Relaxed surfaces of Hf3Ti3C2N3 (P1)

Miller indices refer to the conventional cell with roughly a = 5.4 Å, b = 5.4 Å, c = 5.4 Å, alpha = 60.5°, beta = 80.8°, gamma = 71.3°. A slab's termination, or an adsorbate's site, needn't be the most stable one. Unless it was free, the lattice is the bulk crystal's, which may come from another functional.

A (-112) slab (10 C, 15 Hf, 15 N and 15 Ti atoms), relaxed in r2SCAN with the first 11 atoms held:
55
Lattice="7.0443 0 0 -2.6897 8.3604 0 0 0 24.0626" pbc="T T F"
Ti 3.723 3.484 11.948
Hf 2.171 0.542 11.995
C 4.29 1.367 11.97
Ti 6.289 1.964 12.034
C 5.698 4.103 12.004
Hf 0.77 4.88 11.992
N 2.969 5.473 11.962
N 0.104 6.887 11.99
Hf 2.301 7.57 11.953
N -2.658 8.289 12.028
Ti 5.031 6.213 12.115
C 1.494 2.676 7.537
N -1.277 4.056 7.474
N 2.931 5.479 7.526
Hf -1.895 6.2 7.536
N 0.153 6.913 7.497
C -2.638 8.335 7.459
Hf 3.597 3.485 7.626
Hf 2.284 7.488 7.593
Ti 2.035 0.53 7.708
Ti -0.467 2.087 7.664
Ti 0.783 4.808 7.702
N 2.201 0.593 9.751
N 6.389 2.008 9.77
Hf 1.521 2.692 9.758
N 3.623 3.42 9.758
Hf -1.287 4.067 9.794
C 0.836 4.849 9.756
Ti 2.829 5.448 9.823
Ti 0.227 6.94 9.755
C 2.246 7.568 9.754
Hf -2.673 8.322 9.791
Ti 4.279 1.323 9.884
C 2.111 0.625 14.238
Hf 4.23 1.37 14.19
N -0.624 1.989 14.238
N 3.548 3.402 14.204
Hf -1.298 4.098 14.184
N 0.797 4.793 14.235
Hf 2.927 5.453 14.186
C -1.986 6.255 14.21
Ti 0.044 6.86 14.221
Ti -2.547 8.358 14.162
Ti 1.451 2.726 14.321
Ti 3.414 3.385 16.313
Ti 0.934 4.934 16.28
Ti 2.196 7.544 16.308
Hf 2.213 0.608 16.397
Hf 6.379 1.905 16.372
Hf 4.993 6.289 16.381
N 4.262 1.355 16.508
C 1.449 2.787 16.467
C 2.889 5.499 16.494
N 0.157 6.86 16.481
N 4.338 8.282 16.455

A (221) slab (10 C, 15 Hf, 15 N and 15 Ti atoms), relaxed in r2SCAN with the first 11 atoms held:
55
Lattice="6.2946 0 0 -0.0488 9.4766 0 0 0 23.9504" pbc="T T F"
Hf 3.123 0.01 11.891
Ti 0.033 3.033 11.943
C 1.521 7.864 11.935
C 1.537 1.611 11.97
N 4.725 1.604 11.975
Hf 3.111 3.11 12.008
N 1.51 4.761 11.972
Ti 0.025 6.42 11.953
Ti 3.042 6.435 11.992
N 4.662 7.859 12.014
Hf 6.275 0.009 12.059
N 1.605 1.631 7.513
C 4.715 1.613 7.536
N 1.534 7.798 7.534
C 4.696 7.83 7.515
Hf 6.258 3.108 7.647
N 4.688 4.75 7.567
Hf -0.014 9.455 7.647
Ti 3.232 3.047 7.685
Ti 3.22 6.388 7.692
Ti 6.212 6.45 7.742
Hf 3.084 9.466 7.675
C 3.137 3.109 9.746
Hf 4.698 4.74 9.746
N 3.127 0.02 9.772
Ti 1.624 1.65 9.784
Ti 4.669 1.672 9.809
N -0.015 3.106 9.769
N -0.011 6.339 9.794
C 3.106 6.35 9.787
Ti 1.585 7.794 9.773
Hf 4.677 7.863 9.828
Hf 1.553 4.742 9.858
Ti 4.756 1.67 14.133
Hf 1.5 4.75 14.09
Ti 4.708 7.795 14.121
N 6.224 0.029 14.175
Ti 1.485 1.67 14.17
N 3.107 3.108 14.206
C 6.252 3.119 14.162
Hf 4.663 4.75 14.203
N 3.114 6.351 14.168
C 6.219 6.36 14.154
Hf 1.508 7.876 14.184
Ti 3.172 3.021 16.201
Ti 3.189 6.424 16.208
Hf 6.261 0.007 16.271
Ti 6.134 6.436 16.254
Hf 3.04 9.472 16.341
C 4.656 1.622 16.408
N 1.569 1.657 16.442
Hf 6.201 3.154 16.355
N 4.617 4.778 16.381
C 4.64 7.853 16.39
N 1.494 7.811 16.457

A (1-11) slab (10 C, 15 Hf, 15 N and 15 Ti atoms), relaxed in r2SCAN with the first 11 atoms held:
55
Lattice="7.0176 0 0 2.7241 8.3492 0 0 0 24.1986" pbc="T T F"
Ti 8.329 4.111 11.971
C 4.934 0.667 12.119
Hf 2.815 1.411 12.08
N 7.66 2.038 12.096
N 3.471 3.421 12.06
N 6.279 4.764 12.119
Hf 4.122 5.427 12.085
C 2.028 6.21 12.063
Hf 6.971 6.854 12.125
Ti 9.627 8.348 12.074
Ti 5.634 2.741 12.228
C 6.231 4.8 7.542
N 4.843 0.614 7.596
N 7.649 2.004 7.608
N 3.465 3.353 7.585
C 4.828 7.602 7.625
Hf 6.988 0.033 7.689
Ti 5.46 2.715 7.698
Hf 8.303 3.984 7.666
Hf 4.179 5.416 7.677
Ti 2.86 1.326 7.79
Ti 6.779 6.965 7.759
C 2.763 1.325 9.843
N 4.095 5.51 9.823
N 6.917 6.892 9.828
Ti 4.784 7.576 9.759
N 2.717 8.239 9.838
Hf 4.858 0.58 9.888
Hf 0.699 1.976 9.912
Ti 3.373 3.448 9.868
C 1.374 4.128 9.854
Hf 6.253 4.852 9.871
Ti 2.066 6.195 9.978
Ti 4.886 0.652 14.218
Hf 0.669 1.982 14.297
C 5.591 2.749 14.326
Hf 3.49 3.404 14.328
Ti 6.159 4.873 14.277
C 4.203 5.554 14.333
Hf 2.08 6.263 14.293
N 2.821 1.29 14.357
N 6.925 6.904 14.371
Ti 4.875 7.622 14.446
N 2.735 8.301 14.351
Ti 2.681 1.454 16.413
Ti 4.088 5.505 16.398
Hf 5.635 2.869 16.508
Ti 1.484 4.103 16.518
N 6.285 4.831 16.53
Hf 6.932 6.782 16.482
Hf 2.814 8.262 16.543
C 0.734 2.088 16.647
N 3.464 3.435 16.609
N 2.062 6.177 16.62
C 4.866 7.627 16.57
